Relaxed structures from a DFT study of the I2 stacking fault on (0001) in a random wurtzite Ga0.5In0.5N alloy

They can include metastable forms and reference structures, such as a clean host or a free molecule. Learned potentials proposed many of the starting structures, and made any amorphous part.

The alloy (36 Ga, 36 In and 72 N atoms), relaxed in r2SCAN:
144
Lattice="10.0887 -5.8247 0 0 11.6494 0 -1.6815 -0.9708 16.3628" pbc="T T T"
In 8.409 -2.888 0.349
In 0.001 -0.02 0.281
Ga 3.372 -0.033 0.348
Ga 6.743 0.047 0.337
In 1.724 2.888 0.333
In 5.042 2.883 0.306
Ga 8.328 2.855 0.329
Ga 3.345 5.807 0.346
In 1.705 8.74 0.345
Ga 4.998 -2.876 0.414
Ga 10.036 0.06 0.408
In 6.674 5.779 0.368
N 3.22 -0.027 2.327
N 6.793 0.115 2.303
N 8.248 2.893 2.335
N 3.377 5.645 2.299
N 4.888 -2.849 2.369
N 0.022 0.164 2.441
N -0.115 5.885 2.368
N 8.428 -3.09 2.501
N 1.864 2.811 2.488
N 5.046 3.066 2.463
N 6.865 5.737 2.51
N 1.768 8.827 2.482
In 6.708 -1.918 3.008
Ga 8.381 1.025 2.986
In -0.06 9.756 3.05
Ga 8.438 -4.934 3.136
Ga 3.336 -1.854 3.06
Ga 1.688 0.96 3.113
In 4.97 1.011 3.057
In 0.076 3.846 3.095
Ga 3.393 3.871 3.117
Ga 6.694 3.882 3.106
In 1.728 6.778 3.062
In 5.041 6.755 3.082
N 8.445 1.013 4.947
N 3.394 -1.735 5.017
N 8.399 -5.074 5.112
N 6.724 -1.953 5.132
N 1.666 0.976 5.114
N 3.338 3.895 5.121
N 6.558 3.92 5.085
N 4.856 1.096 5.209
N 0.186 3.776 5.233
N 5.025 6.652 5.225
N 1.899 6.762 5.2
N 0.022 9.848 5.173
In 6.676 0.075 5.747
In 8.445 -3.021 5.756
In 4.982 -2.935 5.841
Ga 0.04 0.021 5.795
Ga 3.291 0.053 5.788
Ga 1.789 2.841 5.801
Ga 4.955 2.977 5.753
In 8.365 2.997 5.791
In 0.07 5.83 5.799
Ga 6.686 5.779 5.766
In 1.742 8.804 5.845
Ga 3.409 5.741 5.871
N 4.943 2.991 7.704
N 6.607 5.932 7.719
N 3.25 -0.115 7.762
N 0.13 -0.038 7.772
N 1.863 2.76 7.796
N 8.428 -2.932 7.869
N 6.72 0.059 7.862
N 8.518 3.072 7.929
N 3.366 5.785 7.882
N 0.165 5.902 7.939
N 4.874 -2.974 8.002
N 1.696 8.745 8.02
Ga 1.716 0.879 8.478
In 4.933 1.007 8.525
In 0.12 3.828 8.506
Ga 3.382 3.847 8.457
In 6.646 3.955 8.541
Ga 1.769 6.824 8.517
Ga 5.015 6.768 8.487
Ga 0.067 9.779 8.511
In 8.427 -4.93 8.558
Ga 3.313 -1.916 8.551
In 6.708 -1.941 8.582
In 8.455 1.038 8.586
N 3.484 3.719 10.422
N 3.413 -1.752 10.499
N 1.691 0.794 10.475
N 5.23 6.734 10.46
N 1.721 6.798 10.466
N -0.043 9.892 10.464
N -0.066 3.734 10.649
N 8.416 -4.887 10.724
N 6.885 -1.843 10.732
N 5.025 0.998 10.696
N 8.254 0.98 10.707
N 6.562 3.963 10.687
In 3.452 5.732 11.146
In 5.078 -2.9 11.191
Ga 0.025 0.024 11.243
Ga 3.372 0.046 11.245
In -0.029 5.788 11.231
In 1.676 8.828 11.179
Ga 8.413 -2.969 11.287
Ga 6.665 0.041 11.296
In 1.743 2.787 11.254
Ga 5.041 2.891 11.3
In 8.377 3.025 11.298
Ga 6.759 5.815 11.292
N 8.403 -3.08 13.235
N 0.056 0.016 13.244
N 3.358 0.146 13.228
N 6.563 0.1 13.235
N 4.979 -2.944 13.317
N 5.052 2.926 13.311
N 3.365 5.612 13.281
N 6.838 5.728 13.273
N 1.548 8.819 13.325
N 1.806 2.784 13.409
N 8.422 3.106 13.443
N -0.048 5.815 13.353
Ga 8.451 -4.928 13.858
Ga 1.698 0.912 13.947
Ga 5 1.025 13.922
In 3.318 -1.852 14.05
In 6.733 -1.918 13.959
In 8.322 1.044 14.022
In 0.014 3.806 14.019
Ga 3.377 3.799 13.975
Ga 6.706 3.872 13.963
In 5.061 6.708 14
In 1.719 6.781 14.007
Ga 0.002 9.807 13.972
N 8.402 -4.845 15.813
N 0.14 -1.884 15.925
N 1.701 0.783 15.913
N 5.11 0.9 15.922
N 6.681 3.718 15.939
N 3.208 3.912 15.924
N 6.727 -1.796 16.125
N 4.899 6.866 16.139
N 3.385 -1.924 16.222
N 8.28 0.947 16.182
N -0.06 4.029 16.176
N 1.802 6.722 16.158

The alloy (36 Ga, 36 In and 72 N atoms), relaxed in r2SCAN:
144
Lattice="10.0887 -5.8247 0 0 11.6494 0 0 1.9416 16.3621" pbc="T T T"
In 3.363 -0.03 0.338
Ga 6.676 0.052 0.343
In 1.709 2.853 0.323
Ga 5.06 2.857 0.279
Ga 8.381 2.949 0.302
Ga 10.032 5.754 0.281
In 8.413 -2.939 0.353
In 10.062 0.044 0.411
In 3.439 5.835 0.376
In 6.732 5.783 0.376
Ga 5.025 8.746 0.394
Ga 1.618 8.818 0.362
N 6.565 0.077 2.312
N 4.899 2.872 2.281
N 8.436 3.018 2.276
N 9.937 5.796 2.3
N 5.045 8.573 2.341
N 1.554 8.814 2.33
N 8.562 -2.994 2.503
N 3.434 0.079 2.471
N 1.707 3.059 2.475
N 3.556 5.735 2.524
N 6.727 5.974 2.516
N 0.004 5.657 2.557
In 8.364 0.999 3.019
Ga 5.009 1.053 3.031
Ga 10.039 3.929 2.955
In 6.733 -1.968 3.064
In 1.614 1.003 3.064
Ga 3.375 3.871 3.109
In 6.63 3.912 3.064
In 1.755 6.773 3.093
Ga 8.385 6.797 3.1
In 3.387 9.69 3.079
Ga 0.038 3.804 3.154
Ga 5.078 6.796 3.151
N 0.031 9.746 4.926
N 5.075 1.176 4.997
N 10.084 -2.161 5.126
N 8.394 0.963 5.142
N 3.352 3.888 5.115
N 5.021 6.814 5.144
N 8.247 6.837 5.083
N 6.709 -2.077 5.214
N 1.703 1.106 5.184
N 6.533 4.007 5.214
N 1.868 6.696 5.235
N 3.571 9.678 5.212
In 8.355 2.992 5.746
In 0.036 5.722 5.749
Ga 8.367 -2.953 5.766
In 3.427 0.07 5.849
Ga 1.723 2.933 5.796
Ga 4.971 2.962 5.788
Ga 3.47 5.756 5.806
Ga 6.641 5.891 5.751
In 10.046 5.902 5.792
In 1.743 8.747 5.81
In 6.656 -0.021 5.851
Ga 5.091 8.662 5.87
N 8.287 -2.801 7.718
N 6.627 5.901 7.701
N 4.933 2.794 7.762
N 1.814 2.874 7.772
N 3.545 5.673 7.806
N 8.401 2.972 7.861
N 0.021 5.805 7.865
N 5.047 8.702 7.879
N 0.113 11.806 7.93
N 6.556 -0.061 8.015
N 3.378 0.008 8.022
N 1.846 8.814 7.953
Ga 6.693 -1.976 8.492
Ga 1.751 1.045 8.51
Ga 3.398 3.786 8.48
In 6.615 3.919 8.526
In 1.797 6.737 8.512
Ga 5.071 6.767 8.454
In 8.327 6.869 8.533
Ga 3.455 9.739 8.523
Ga 4.99 0.998 8.558
In 8.396 0.974 8.585
In 0.023 3.807 8.556
In 0.043 9.774 8.591
N 5.186 6.643 10.417
N 6.903 -2.022 10.463
N 1.639 1.163 10.461
N 5.086 1.162 10.504
N 3.376 3.697 10.48
N 3.41 9.717 10.475
N 8.574 1.07 10.741
N 0.015 3.844 10.723
N 6.712 3.909 10.697
N 9.93 3.89 10.711
N 1.609 6.639 10.662
N 8.247 6.878 10.673
In 6.759 0.003 11.15
In 3.345 0.099 11.192
In 3.443 5.701 11.215
In 5.124 8.64 11.185
In 1.653 8.704 11.217
Ga 8.446 -2.925 11.286
Ga 1.71 2.934 11.265
Ga 5.062 2.961 11.25
Ga 8.344 2.954 11.316
Ga 0 5.749 11.302
Ga 6.739 5.803 11.299
In 10.057 5.941 11.276
N 5.059 3.061 13.235
N 8.524 -3.007 13.26
N 10.07 -0.206 13.263
N 6.655 -0.057 13.259
N 3.193 0.113 13.343
N 1.751 2.928 13.286
N 8.244 3.013 13.269
N 6.771 5.837 13.306
N 5.01 8.515 13.339
N 1.632 8.726 13.335
N 3.531 5.705 13.351
N 0.001 11.849 13.404
In 8.387 0.973 13.94
Ga 0.043 3.768 13.908
Ga 3.412 3.863 13.937
In 1.724 6.694 13.922
In 6.741 -2.037 13.971
In 5.015 1.042 13.995
Ga 1.628 1.061 14.015
Ga 6.684 3.951 13.964
In 10.022 3.977 14.004
Ga 5.1 6.672 13.984
Ga 8.408 6.806 13.967
In 3.358 9.734 14.032
N 10.083 -2.126 15.897
N 3.498 3.888 15.893
N 5.075 6.622 15.943
N 8.462 6.73 15.948
N 6.731 3.892 16.004
N 1.677 6.809 16.041
N 1.565 12.6 16.006
N 5.154 0.902 16.14
N 8.271 1.056 16.096
N 6.577 9.742 16.091
N 10.062 4.033 16.156
N 3.316 9.882 16.187

The alloy (36 Ga, 36 In and 72 N atoms), relaxed in r2SCAN:
144
Lattice="10.0887 -5.8247 0 0 11.6494 0 1.6815 -0.9708 16.3677" pbc="T T T"
Ga 8.38 -2.893 0.341
Ga 6.764 -0.01 0.349
In 1.629 2.896 0.318
In 5.071 2.915 0.296
In 8.37 2.915 0.332
Ga 6.679 5.796 0.316
In 10.028 5.801 0.288
In 5.086 -2.929 0.393
In 3.362 -0.014 0.354
Ga 10.11 0.027 0.403
Ga 3.317 5.863 0.369
Ga 1.636 8.69 0.385
N 8.268 -2.869 2.311
N 6.611 -0.015 2.334
N 6.713 5.631 2.271
N 3.26 5.868 2.338
N 10.162 0.092 2.359
N 1.553 8.721 2.379
N 5.148 -2.835 2.522
N 3.39 0.165 2.493
N 1.679 2.712 2.471
N 5.22 2.816 2.461
N 8.401 3.079 2.482
N 10.22 5.742 2.453
Ga 6.725 -1.854 3.047
In 10.064 -1.942 3.018
In 8.391 6.739 3.05
Ga 1.672 6.838 2.993
In 3.329 -1.894 3.085
Ga 1.699 0.881 3.135
Ga 5.067 0.967 3.114
In 8.351 1.023 3.075
In 3.419 3.826 3.072
Ga 6.741 3.87 3.118
Ga 10.063 3.892 3.095
In 5.084 6.762 3.074
N 6.776 -1.736 5.009
N 1.736 6.83 4.954
N 10.091 -1.965 5.139
N 1.67 0.744 5.109
N 5.041 0.977 5.116
N 6.699 3.895 5.119
N 9.927 3.924 5.078
N 3.397 -1.804 5.201
N 8.23 1.098 5.224
N 3.549 3.767 5.214
N 8.388 6.646 5.2
N 5.263 6.756 5.208
In 10.05 0.068 5.741
In 8.35 -2.947 5.844
In 5.122 -2.848 5.847
Ga 3.408 0.023 5.796
Ga 6.664 0.052 5.791
In 1.725 2.795 5.756
Ga 5.154 2.84 5.801
Ga 8.322 2.982 5.751
In 3.44 5.817 5.807
Ga 10.047 5.779 5.763
In 1.643 8.818 5.789
Ga 6.776 5.738 5.867
N 9.968 -5.712 7.716
N 8.305 2.996 7.702
N 6.613 -0.115 7.768
N 3.493 -0.034 7.773
N 5.228 2.764 7.797
N 10.085 0.057 7.858
N 1.704 2.893 7.865
N 6.731 5.788 7.875
N 3.53 5.899 7.948
N 1.792 8.897 7.929
N 8.237 -2.975 8.003
N 5.06 -2.903 8.024
Ga 3.428 -1.866 8.51
Ga 5.075 0.882 8.481
In 8.302 1.011 8.519
In 3.482 3.822 8.509
Ga 6.747 3.857 8.459
In 10.008 3.957 8.537
Ga 5.138 6.824 8.517
Ga 8.374 6.767 8.49
Ga 6.678 -1.917 8.557
In 10.074 -1.942 8.58
In 1.703 0.897 8.557
In 1.727 6.863 8.585
N 6.85 3.739 10.423
N 8.586 -4.919 10.458
N 3.309 -1.751 10.469
N 6.777 -1.755 10.507
N 5.04 0.8 10.482
N 5.092 6.8 10.464
N 3.295 3.728 10.649
N 10.255 -1.845 10.728
N 1.694 0.945 10.72
N 8.392 1.001 10.693
N 9.918 3.966 10.679
N 1.525 6.804 10.707
In 8.453 -2.905 11.189
In 5.026 -2.821 11.173
Ga 6.728 0.057 11.223
In 5.114 2.802 11.25
In 6.814 5.743 11.183
In 3.337 5.786 11.206
Ga 10.127 -5.827 11.272
Ga 3.373 0.024 11.267
Ga 10.03 0.032 11.304
Ga 1.688 2.855 11.3
Ga 8.398 2.896 11.298
In 1.637 8.849 11.296
N 9.926 0.08 13.25
N 6.698 0.172 13.192
N 10.214 5.74 13.229
N 8.365 -2.962 13.313
N 4.886 -2.818 13.324
N 3.391 0.009 13.297
N 1.681 2.746 13.253
N 8.398 2.932 13.313
N 6.719 5.653 13.332
N 3.32 5.806 13.315
N 5.193 2.83 13.399
N 1.648 8.923 13.443
Ga 1.69 0.908 13.902
Ga 5.049 0.958 13.918
Ga 8.348 1.012 13.901
Ga 10.034 3.911 13.94
Ga 3.319 -1.886 13.999
In 10.1 -1.935 14.014
In 6.693 -1.836 13.95
In 3.391 3.813 14.011
Ga 6.751 3.836 14.02
In 8.468 6.694 14.014
In 5.033 6.805 14.033
In 1.619 6.856 14.001
N 11.616 -4.794 15.895
N 8.412 0.814 15.882
N 5.023 0.962 15.857
N 9.902 3.928 15.896
N 6.671 4.027 16.011
N 3.35 9.548 15.97
N 6.867 -1.891 16.075
N 1.751 6.728 16.148
N 10.129 -1.926 16.203
N 3.348 4.003 16.164
N 8.523 6.706 16.155
N 4.94 6.768 16.192

The alloy (36 Ga, 36 In and 72 N atoms), relaxed in r2SCAN:
144
Lattice="10.0887 -5.8247 0 0 11.6494 0 0 -1.9416 16.3649" pbc="T T T"
In 8.41 -4.884 0.294
In 10.051 -1.891 0.332
In 1.699 0.913 0.32
Ga 5.063 0.978 0.343
In 6.741 3.821 0.309
Ga 10.035 3.836 0.316
In 3.44 3.899 0.275
In 3.361 -1.936 0.367
Ga 6.668 -1.884 0.363
Ga 8.372 0.984 0.367
Ga 1.632 6.809 0.375
Ga 5.036 6.864 0.367
N 6.614 -1.949 2.313
N 4.87 1.058 2.34
N 9.915 3.912 2.309
N 1.58 6.764 2.332
N 5.078 6.966 2.334
N 8.546 -4.963 2.438
N 8.467 1.042 2.361
N 3.513 3.822 2.417
N 3.455 -1.84 2.507
N 1.657 0.773 2.491
N 6.687 3.695 2.462
N 0.029 4.006 2.475
In 8.373 -2.919 3.039
Ga 5.045 -2.834 3.047
In 6.652 0.067 3.035
Ga 10.073 0.059 3.012
Ga 8.369 2.897 3.05
In 1.637 8.794 3.029
Ga 10.087 -5.943 3.084
Ga 3.361 0.008 3.121
In 1.736 2.849 3.104
Ga 5.035 2.867 3.115
In 6.713 5.76 3.088
In 3.389 5.857 3.053
N 5.081 -2.731 5.013
N 8.244 2.949 5.046
N 0.038 5.874 4.972
N 10.075 -6.061 5.074
N 3.355 0.018 5.12
N 5.012 2.901 5.122
N 8.401 -2.947 5.162
N 6.543 0.126 5.195
N 1.86 2.788 5.246
N 6.7 5.669 5.231
N 3.569 5.8 5.197
N 1.711 8.879 5.157
In 8.356 -0.905 5.736
Ga 6.641 2.005 5.747
Ga 1.724 -0.949 5.783
Ga 4.978 -0.925 5.774
In 0.037 1.805 5.769
Ga 3.468 1.865 5.825
In 10.048 2.04 5.785
In 1.752 4.847 5.801
Ga 8.364 4.799 5.758
In 6.657 -3.925 5.862
Ga 5.079 4.76 5.858
In 3.421 7.837 5.859
N 6.628 2.02 7.698
N 8.294 4.96 7.711
N 4.932 -1.09 7.757
N 1.812 -1.008 7.764
N 3.548 1.788 7.814
N 8.395 -0.919 7.851
N 0.024 1.91 7.879
N 5.044 4.81 7.875
N 1.849 4.921 7.945
N 0.113 7.931 7.927
N 6.552 -3.95 8.02
N 3.374 7.774 8.024
Ga 3.396 -0.094 8.48
In 6.617 0.035 8.519
In 1.801 2.848 8.519
Ga 5.069 2.878 8.461
In 8.326 2.985 8.539
Ga 6.697 5.788 8.483
Ga 3.452 5.853 8.517
Ga 1.751 8.812 8.513
Ga 4.989 -2.887 8.557
In 8.393 -2.914 8.578
In 0.023 -0.086 8.571
In 0.042 5.887 8.56
N 5.179 2.757 10.428
N 5.084 -2.721 10.503
N 3.37 -0.171 10.482
N 3.407 5.836 10.464
N 6.917 5.755 10.453
N 1.644 8.929 10.466
N 8.571 -2.813 10.729
N 0.017 -0.035 10.736
N 6.712 0.03 10.691
N 9.926 0 10.679
N 1.622 2.754 10.667
N 8.243 2.999 10.683
In 6.76 -3.874 11.161
Ga 5.056 -0.916 11.231
In 1.648 4.824 11.199
In 5.135 4.771 11.154
In 3.349 7.858 11.201
Ga 1.711 -0.948 11.268
Ga 8.347 -0.932 11.302
In 3.446 1.823 11.264
Ga 0.001 1.883 11.296
Ga 6.733 1.92 11.307
In 10.056 2.042 11.256
Ga 8.446 4.848 11.296
N 5.042 -0.805 13.202
N 10.07 -4.048 13.25
N 6.645 -3.918 13.276
N 1.748 -0.96 13.29
N 8.241 -0.873 13.25
N 6.758 1.956 13.326
N 5.042 4.679 13.289
N 8.53 4.773 13.275
N 1.621 4.85 13.31
N 3.541 1.846 13.429
N 10.086 2.108 13.38
N 3.204 7.853 13.36
Ga 0.054 -0.067 13.886
Ga 6.671 0.041 13.942
Ga 8.423 2.914 13.945
In 8.374 -2.897 13.967
In 5.002 -2.801 13.99
Ga 3.412 -0.031 13.954
In 10.012 0.069 14.025
In 1.711 2.843 13.951
Ga 5.122 2.88 13.995
In 3.36 5.802 14.025
In 6.749 5.756 14.001
Ga 1.617 8.793 13.994
N 0.024 0.022 15.848
N 3.495 -0.093 15.916
N 8.496 2.818 15.903
N 6.712 -0.142 15.955
N 5.13 3.104 15.956
N 1.542 8.613 15.955
N 6.612 -5.709 16.14
N 5.115 -2.819 16.128
N 8.255 -2.824 16.135
N 1.688 3.05 16.079
N 10.042 -0.026 16.184
N 3.328 5.705 16.176

The alloy (36 Ga, 36 In and 72 N atoms), relaxed in r2SCAN:
144
Lattice="10.0887 -5.8247 0 0 11.6494 0 1.6815 0.9708 16.3656" pbc="T T T"
In 10.057 -1.937 0.339
In 1.674 0.944 0.293
Ga 5.131 0.993 0.323
Ga 8.355 0.984 0.309
In 3.412 3.866 0.341
In 6.725 3.853 0.322
Ga 10.093 3.856 0.328
In 8.378 6.758 0.333
In 3.356 9.69 0.336
Ga 6.709 -1.845 0.381
Ga 1.668 6.843 0.385
Ga 5.055 6.803 0.357
N 6.758 -1.76 2.342
N 8.282 0.979 2.263
N 5.152 1.096 2.309
N 10.17 3.965 2.336
N 5.175 6.714 2.313
N 1.701 6.941 2.343
N 10.207 -2.059 2.479
N 1.511 0.99 2.45
N 3.329 3.672 2.508
N 6.544 3.95 2.481
N 8.362 6.601 2.48
N 3.277 9.686 2.473
In 10.06 0.017 2.987
In 3.38 0.088 3.039
Ga 6.713 0.098 2.994
In 3.389 5.773 3.049
Ga 1.662 8.786 3.018
In 8.381 -2.98 3.11
Ga 1.67 2.805 3.135
Ga 5.024 2.9 3.126
In 8.365 2.975 3.053
Ga 6.691 5.787 3.121
Ga 10.04 5.8 3.085
In 5.096 8.73 3.055
N 6.743 0.195 4.969
N 1.7 8.765 4.976
N 10.075 -0.021 5.117
N 1.66 2.685 5.115
N 5.018 2.91 5.123
N 6.676 5.822 5.125
N 9.913 5.852 5.073
N 8.373 -3.069 5.249
N 3.409 0.152 5.166
N 8.223 3.034 5.208
N 3.529 5.706 5.199
N 5.255 8.699 5.198
Ga 10.038 -3.939 5.774
In 8.332 -0.998 5.832
Ga 3.395 1.965 5.808
Ga 6.649 1.987 5.768
In 10.027 2.001 5.756
In 1.706 4.736 5.762
Ga 5.131 4.775 5.805
Ga 8.306 4.915 5.755
In 3.431 7.757 5.793
In 1.651 10.771 5.766
In 5.109 -0.91 5.855
Ga 6.757 7.67 5.878
N 9.971 -3.779 7.722
N 8.299 4.931 7.703
N 6.608 1.821 7.751
N 3.487 1.904 7.781
N 5.218 4.7 7.8
N 10.072 1.99 7.866
N 1.699 4.831 7.872
N 6.721 7.721 7.887
N 3.53 7.834 7.937
N 1.796 10.841 7.913
N 5.056 -0.966 8.022
N 8.231 -1.034 7.997
Ga 8.374 -2.945 8.48
Ga 3.43 0.072 8.514
Ga 5.075 2.819 8.479
In 8.291 2.946 8.522
In 3.478 5.763 8.517
Ga 6.74 5.788 8.463
In 10.007 5.891 8.531
Ga 5.129 8.763 8.521
Ga 6.67 0.024 8.552
In 10.067 -0.005 8.586
In 1.698 2.834 8.57
In 1.725 8.8 8.558
N 8.596 -2.978 10.449
N 6.853 5.667 10.429
N 3.325 0.188 10.469
N 6.768 0.191 10.498
N 5.053 2.741 10.48
N 5.086 8.745 10.469
N 10.252 0.096 10.737
N 1.696 2.877 10.737
N 8.393 2.943 10.694
N 3.303 5.668 10.66
N 9.924 5.91 10.675
N 1.524 8.738 10.677
In 8.438 -0.964 11.167
In 5.034 -0.879 11.199
Ga 6.737 1.995 11.232
In 3.328 7.733 11.21
In 6.819 7.681 11.154
Ga 10.122 -3.892 11.292
Ga 3.394 1.965 11.265
Ga 10.033 1.983 11.299
In 5.12 4.733 11.266
Ga 1.689 4.795 11.297
Ga 8.414 4.837 11.303
In 1.646 10.779 11.26
N 9.935 2.045 13.246
N 6.728 2.106 13.203
N 1.682 4.687 13.249
N 10.202 -3.968 13.271
N 8.33 -1.008 13.282
N 3.433 1.956 13.287
N 8.444 4.878 13.319
N 6.74 7.583 13.29
N 3.305 7.757 13.323
N 4.897 -0.884 13.359
N 5.212 4.753 13.427
N 1.682 10.848 13.384
In 10.072 0.013 13.942
Ga 1.724 2.838 13.874
Ga 8.362 2.969 13.92
In 8.434 -2.976 14.023
Ga 3.308 0.064 13.98
In 6.692 0.111 14.003
Ga 5.1 2.88 13.962
In 3.398 5.756 13.989
Ga 6.792 5.777 13.989
Ga 10.11 5.827 13.96
In 5.059 8.708 14.009
In 1.613 8.812 14.039
N 1.662 2.913 15.825
N 5.195 2.808 15.934
N 8.414 2.811 15.913
N 10.194 5.724 15.933
N 6.77 5.974 15.939
N 3.248 11.552 15.933
N 9.974 0.083 16.099
N 3.365 5.97 16.13
N 8.284 -2.779 16.171
N 6.809 0.093 16.152
N 11.74 2.901 16.206
N 5.051 8.598 16.156

The alloy (36 Ga, 36 In and 72 N atoms), relaxed in r2SCAN:
144
Lattice="10.0887 -5.8247 0 0 11.6494 0 -1.6815 0.9708 16.3697" pbc="T T T"
In 3.372 -1.926 0.347
In 1.723 0.969 0.285
Ga 5.1 0.968 0.284
Ga 8.389 0.996 0.322
In 6.759 3.848 0.311
In 3.373 3.904 0.335
In 8.35 6.772 0.326
Ga -0.014 9.661 0.28
In 10.026 -1.958 0.39
Ga 6.716 -1.931 0.379
Ga 1.671 6.797 0.382
Ga 4.999 6.766 0.387
N 4.942 0.997 2.246
N 6.853 -2.047 2.342
N 8.415 1.121 2.287
N 1.797 6.746 2.337
N -0.087 9.694 2.256
N 1.786 1.089 2.444
N 4.994 6.599 2.364
N 3.393 -1.739 2.484
N -0.051 3.672 2.545
N 3.177 3.956 2.497
N 6.807 3.951 2.479
N 8.236 6.802 2.477
In -0.002 0.046 3.041
In 6.707 0 2.953
Ga 8.425 2.959 2.984
In 0.017 5.786 3.047
Ga 8.374 -3.018 3.12
Ga 3.379 0.121 3.052
In 4.98 2.969 3.096
Ga 3.33 5.808 3.097
Ga 6.656 5.812 3.092
In 5.054 8.658 3.069
In 1.691 8.759 3.06
Ga 1.652 2.914 3.163
N 8.476 2.943 4.946
N 3.407 0.218 5.016
N 8.374 -3.135 5.103
N 6.73 -0.023 5.086
N 1.658 2.922 5.15
N 3.322 5.836 5.11
N 6.54 5.867 5.076
N 0.043 0.139 5.168
N 4.867 3.038 5.244
N 0.171 5.714 5.196
N 5.027 8.584 5.217
N 1.884 8.716 5.201
In 6.694 2.004 5.726
In 8.442 -1.087 5.757
In 4.99 -0.999 5.828
Ga 0.028 1.963 5.798
Ga 3.292 2.001 5.804
Ga 1.773 4.789 5.806
Ga 4.942 4.925 5.761
In 8.367 4.944 5.762
Ga 6.675 7.716 5.779
In 0.083 7.756 5.814
In 1.759 -0.895 5.862
Ga 3.402 7.686 5.856
N 6.607 -3.773 7.725
N 4.936 4.939 7.708
N 3.246 1.829 7.776
N 0.122 1.905 7.775
N 6.719 1.993 7.843
N 1.856 4.709 7.801
N 8.425 -0.991 7.867
N 8.518 5.017 7.911
N 3.361 7.731 7.873
N 1.695 -0.96 8.027
N 4.872 -1.031 7.994
N 0.168 7.836 7.953
Ga 0.066 0.074 8.512
Ga 1.709 2.824 8.482
In 4.94 2.95 8.516
In 0.113 5.763 8.521
Ga 3.378 5.797 8.461
In 6.644 5.897 8.536
Ga 5.01 8.709 8.482
Ga 1.772 8.769 8.52
In 8.424 -2.988 8.568
Ga 3.311 0.026 8.558
In 6.707 0.001 8.581
In 8.449 2.979 8.563
N 3.493 5.669 10.426
N 5.23 -2.98 10.451
N -0.038 0.189 10.467
N 3.408 0.187 10.506
N 1.688 2.741 10.484
N 1.727 8.748 10.467
N 8.421 -2.947 10.733
N 6.888 0.097 10.729
N 5.035 2.942 10.691
N 8.248 2.911 10.683
N -0.066 5.665 10.663
N 6.562 5.91 10.679
In 5.082 -0.965 11.172
In 1.669 -0.879 11.203
Ga 3.378 1.994 11.23
In -0.029 7.733 11.203
In 3.453 7.68 11.158
Ga 6.759 -3.89 11.291
Ga 8.407 -1.033 11.298
Ga 0.027 1.965 11.267
Ga 6.668 1.978 11.305
In 1.757 4.737 11.259
Ga 5.051 4.834 11.304
In 8.374 4.955 11.262
N 8.388 -1.147 13.249
N 3.369 2.101 13.204
N 4.979 -1.022 13.286
N 0.067 1.957 13.29
N 6.57 2.032 13.254
N 5.079 4.871 13.322
N 3.357 7.571 13.292
N -0.046 7.749 13.313
N 6.838 7.683 13.269
N 1.533 -0.885 13.365
N 1.845 4.758 13.415
N 8.412 5.019 13.387
Ga 8.446 -2.99 13.887
Ga 1.74 2.889 13.946
Ga 5.002 2.962 13.932
Ga 6.747 5.83 13.948
In 6.706 0.006 13.977
Ga -0.054 0.067 13.989
In 3.339 0.099 13.993
In 8.349 2.974 14.019
In 0.017 5.743 13.971
Ga 3.425 5.767 13.995
In 1.69 8.71 14.028
In 5.053 8.652 14.014
N 8.39 -2.922 15.848
N 1.846 2.844 15.904
N 5.056 2.796 15.937
N 6.835 5.744 15.908
N 3.407 5.951 15.954
N -0.114 11.564 15.951
N 3.481 0.063 16.139
N 6.596 0.077 16.143
N -0.052 5.944 16.099
N 8.402 2.881 16.179
N 1.666 8.613 16.181
N 4.867 8.814 16.154
